Relaxed surfaces of BaCu2O4 (P4/mnc)

Miller indices refer to the conventional cell with roughly a = 6.2 Å, c = 5.5 Å. A slab's termination, or an adsorbate's site, needn't be the most stable one. Unless it was free, the lattice is the bulk crystal's, which may come from another functional.

A (112) slab (10 Ba, 20 Cu and 40 O atoms), relaxed in r2SCAN with the first 28 atoms held:
70
Lattice="9.1102 0 0 0 10.549 0 0 0 26.6608" pbc="T T F"
O 2.278 2.45 11.25
O 6.833 7.724 11.25
O 5.599 1.385 11.871
O 8.066 1.385 11.871
Ba 4.555 4.022 11.871
O 1.044 6.659 11.871
O 3.511 6.659 11.871
Ba 4.555 9.296 11.871
O 2.278 0.32 12.493
O 6.833 5.594 12.493
Cu 2.278 2.055 13.02
Cu 6.833 2.055 13.02
Cu 2.278 7.33 13.02
Cu 6.833 7.33 13.02
O 2.278 3.79 13.546
O 6.833 9.065 13.546
Ba 0 0.088 14.168
O 5.599 2.725 14.168
O 8.066 2.725 14.168
Ba 0 5.363 14.168
O 1.044 8 14.168
O 3.511 8 14.168
O 2.278 1.66 14.789
O 6.833 6.935 14.789
Cu 2.278 3.396 15.316
Cu 6.833 3.396 15.316
Cu 2.278 8.67 15.316
Cu 6.833 8.67 15.316
O 6.636 3.197 7.5
O 2.474 8.472 7.5
Cu 6.465 1.655 8.318
Cu 2.645 6.929 8.318
Cu 6.804 4.695 8.391
Cu 2.307 9.97 8.391
O 1.979 1.102 8.956
O 7.132 6.376 8.956
O 7.948 0.943 9.167
O 1.162 6.218 9.167
O 5.588 0.491 9.38
O 3.522 5.766 9.38
Ba 0.322 3.106 9.699
Ba 8.788 8.38 9.699
O 6.941 4.242 10.19
O 2.17 9.516 10.19
Cu 6.82 0.974 10.616
Cu 2.29 6.248 10.616
Cu 2.182 0.711 10.716
Cu 6.928 5.985 10.716
O 2.415 5.14 15.742
O 6.695 10.414 15.742
O 8.275 3.87 16.291
O 0.835 9.144 16.291
O 5.879 4.236 16.634
O 3.231 9.511 16.634
Ba 4.53 1.324 16.736
Ba 4.581 6.599 16.736
O 1.99 3.182 17.087
O 7.12 8.457 17.087
Cu 1.476 4.993 17.304
Cu 7.634 10.267 17.304
Cu 7.424 4.789 17.55
Cu 1.687 10.064 17.55
O 7.234 1.393 17.693
O 1.876 6.668 17.693
O 2.52 0.713 18.523
O 9.087 4.916 18.459
O 6.59 5.988 18.523
O 0.023 10.19 18.459
Ba 0.302 2.225 18.722
Ba 8.808 7.5 18.722

A (111) slab (6 Ba, 12 Cu and 24 O atoms), relaxed in r2SCAN with the first 14 atoms held:
42
Lattice="8.3536 0 0 3.386 7.6366 0 0 0 25.3857" pbc="T T F"
O 4.24 1.512 11.36
O 8.97 7.081 11.36
O 8.416 2.758 12.153
Ba 5.759 3.746 12.225
Cu 9.935 3.746 12.225
Cu 7.451 7.564 12.225
O 3.101 4.734 12.296
O 2.547 0.411 13.089
O 7.277 5.98 13.089
O 6.723 1.657 13.883
Cu 8.242 2.645 13.954
O 9.761 3.633 14.026
Cu 5.759 6.463 13.954
Ba 9.935 6.463 13.954
O 6.747 4.358 8.099
O 8.782 2.778 8.28
Ba 9.032 5.452 8.688
Cu 7.112 2.701 8.8
O 3.828 4.834 8.773
Cu 5.567 5.358 9.098
O 6.784 6.635 9.244
O 7.221 0.938 9.422
O 5.591 2.705 9.728
Ba 1.573 1.077 10.05
Cu 5.702 1.058 10.426
O 1.832 3.838 10.439
Cu 3.35 4.871 10.503
O 4.782 5.939 10.669
O 4.386 7.133 14.91
O 5.494 4.927 14.971
Ba 2.654 1.791 15.41
O 5.043 0.407 15.622
Cu 6.5 1.52 15.69
O 8.008 2.569 15.769
Cu 4.015 5.626 15.827
O 10.942 6.494 16.496
O 3.487 4.136 16.793
Ba 6.551 4.145 17.231
Cu 10.247 4.96 17.252
Cu 8.964 7.432 17.365
O 6.178 1.531 17.483
O 8.64 5.659 17.685

A (102) slab (10 Ba, 20 Cu and 40 O atoms), relaxed in r2SCAN with the first 28 atoms held:
70
Lattice="6.4419 0 0 0 13.9383 0 0 0 27.5264" pbc="T T F"
O 0.872 1.38 11.587
O 0.872 8.349 11.587
Ba 0 4.059 11.92
Cu 3.221 4.059 11.92
Cu 3.221 11.028 11.92
O 5.57 6.737 12.252
O 5.57 13.706 12.252
O 2.349 5.372 12.816
O 2.349 12.341 12.816
Cu 0 1.081 13.149
Cu 0 8.051 13.149
Ba 3.221 8.051 13.149
O 4.093 3.76 13.481
O 4.093 10.729 13.481
O 0.872 2.395 14.045
O 0.872 9.364 14.045
Cu 3.221 5.073 14.378
Ba 0 12.042 14.378
Cu 3.221 12.042 14.378
O 5.57 0.783 14.71
O 5.57 7.752 14.71
O 2.349 6.387 15.274
O 2.349 13.356 15.274
Cu 0 2.096 15.607
Ba 3.221 2.096 15.607
Cu 0 9.065 15.607
O 4.093 4.775 15.939
O 4.093 11.744 15.939
O 2.124 4.348 8.004
O 3.951 2.394 8.072
Ba 3.492 6.748 8.157
O 2.249 9.09 8.407
Cu 5.238 1.353 8.58
Cu 0.772 5.169 8.846
O 0.485 1.081 9.104
O 1.08 6.973 9.141
O 4.721 8.549 9.125
Cu 3.101 3.43 9.275
O 5.04 13.671 9.382
Ba 0.183 10.164 9.568
Cu 3.396 9.631 9.656
O 5.695 5.571 9.763
O 2.454 11.173 10.294
O 2.251 4.467 10.464
Cu 6.228 0.372 10.606
Cu 0.018 7.004 10.652
O 3.991 2.794 10.8
Ba 3.019 0.131 10.944
O 4.349 9.872 11.173
O 1.128 10.221 16.353
Ba 6.24 6.024 16.582
O 0.771 3.361 16.726
Cu 3.007 5.783 16.92
Cu 3.239 13.089 16.874
O 5.472 1.688 17.063
O 5.675 8.92 17.232
O 2.474 0.584 17.764
Cu 0.176 10.462 17.87
Ba 3.404 9.929 17.958
O 1.819 6.422 18.145
Cu 6.322 2.724 18.252
O 3.706 5.073 18.422
O 1.5 11.544 18.401
O 4.301 13.12 18.385
Cu 3.993 0.986 18.681
Cu 2.017 4.802 18.947
O 5.47 11.003 19.119
Ba 0.271 13.345 19.369
O 5.345 1.806 19.523
O 0.73 3.76 19.455

A (112) slab (10 Ba, 20 Cu and 40 O atoms), relaxed in r2SCAN:
70
Lattice="9.1102 0 0 0 10.549 0 0 0 27.2825" pbc="T T F"
O 7.501 6.023 8.45
Cu 8.88 4.76 8.563
Cu 7.172 7.81 8.645
O 1.263 3.905 8.801
O 5.831 9.045 8.832
O 3.232 9.745 8.822
O 3.591 4.253 9.053
Ba 4.054 1.64 9.2
Ba 4.028 7.079 9.166
O 7.642 3.684 9.341
O 8.123 9.196 9.267
Cu 6.921 5.184 10.025
Cu 2.243 4.659 10.138
Cu 6.739 9.999 10.097
O 2.042 7.891 10.248
Cu 2.396 9.629 10.38
O 2.182 0.939 10.736
O 6.377 6.756 10.716
O 5.407 0.221 11.113
O 7.834 0.237 11.293
O 0.892 5.228 11.271
Ba 9.012 2.709 11.418
O 3.364 5.328 11.378
Ba 8.946 8.117 11.636
O 6.529 4.474 11.651
O 2.024 9.484 12.175
Cu 6.546 0.81 12.418
Cu 6.456 6.132 12.417
Cu 2.107 0.675 12.529
Cu 2.074 6.006 12.452
O 2.116 2.434 12.964
O 6.52 7.792 13.158
Ba 4.32 4.021 13.547
O 5.309 1.385 13.641
O 7.759 1.385 13.641
O 0.84 6.659 13.641
O 3.289 6.659 13.641
Ba 4.32 9.298 13.736
O 6.52 5.526 14.124
O 2.116 0.336 14.318
Cu 2.107 2.094 14.753
Cu 2.074 7.312 14.831
Cu 6.546 1.959 14.865
Cu 6.456 7.187 14.866
O 2.024 3.834 15.108
Ba 8.946 5.201 15.647
O 6.529 8.844 15.632
Ba 9.012 0.061 15.864
O 3.364 7.991 15.904
O 7.834 2.533 15.989
O 0.892 8.09 16.012
O 5.407 2.548 16.17
O 2.182 1.831 16.546
O 6.377 6.563 16.566
Cu 2.396 3.69 16.903
O 2.042 5.427 17.035
Cu 2.243 8.66 17.144
Cu 6.739 3.319 17.186
Cu 6.921 8.134 17.257
O 7.642 9.634 17.941
O 8.123 4.123 18.016
Ba 4.054 1.129 18.082
Ba 4.028 6.239 18.117
O 3.591 9.065 18.23
O 3.232 3.574 18.461
O 5.831 4.274 18.45
O 1.263 9.414 18.482
Cu 7.172 5.509 18.637
Cu 8.88 8.559 18.72
O 7.501 7.295 18.833

A (101) slab (6 Ba, 12 Cu and 24 O atoms), relaxed in r2SCAN with the first 16 atoms held:
42
Lattice="6.4419 0 0 0 8.3536 0 0 0 28.1038" pbc="T T F"
O 4.093 3.56 12.001
O 5.57 7.737 12.001
Cu 0 0.902 12.471
Cu 3.221 5.079 12.471
O 0.872 2.421 12.942
O 2.349 6.598 12.942
O 5.57 1.076 14.052
O 4.093 5.253 14.052
Cu 0 2.595 14.522
Ba 3.221 2.595 14.522
Ba 0 6.772 14.522
Cu 3.221 6.772 14.522
O 0.872 4.114 14.992
O 2.349 8.291 14.992
O 5.57 2.769 16.103
O 4.093 6.946 16.103
O 4.059 0.323 7.49
Cu 5.436 7.781 8.114
Cu 3.27 1.645 8.325
O 0.706 7.803 8.713
O 2.249 3.002 8.929
O 5.246 6.559 9.509
O 4.202 1.876 9.914
Cu 6.36 7.739 10.338
Cu 3.221 3.326 10.423
Ba 0.069 3.449 10.469
Ba 3.073 7.638 10.578
O 0.905 0.785 10.929
O 2.336 4.854 10.893
Cu 3.149 0.117 16.594
Cu 0.082 4.277 16.602
O 2.273 1.695 16.895
O 1.116 5.703 16.902
O 4.026 0.562 18.12
O 5.688 4.736 18.138
Cu 0.153 6.379 18.281
Cu 3.09 2.08 18.446
O 1.369 7.675 18.421
Ba 6.43 1.398 18.54
Ba 3.356 5.866 18.627
O 2.39 3.406 19.234
O 5.534 7.181 19.419
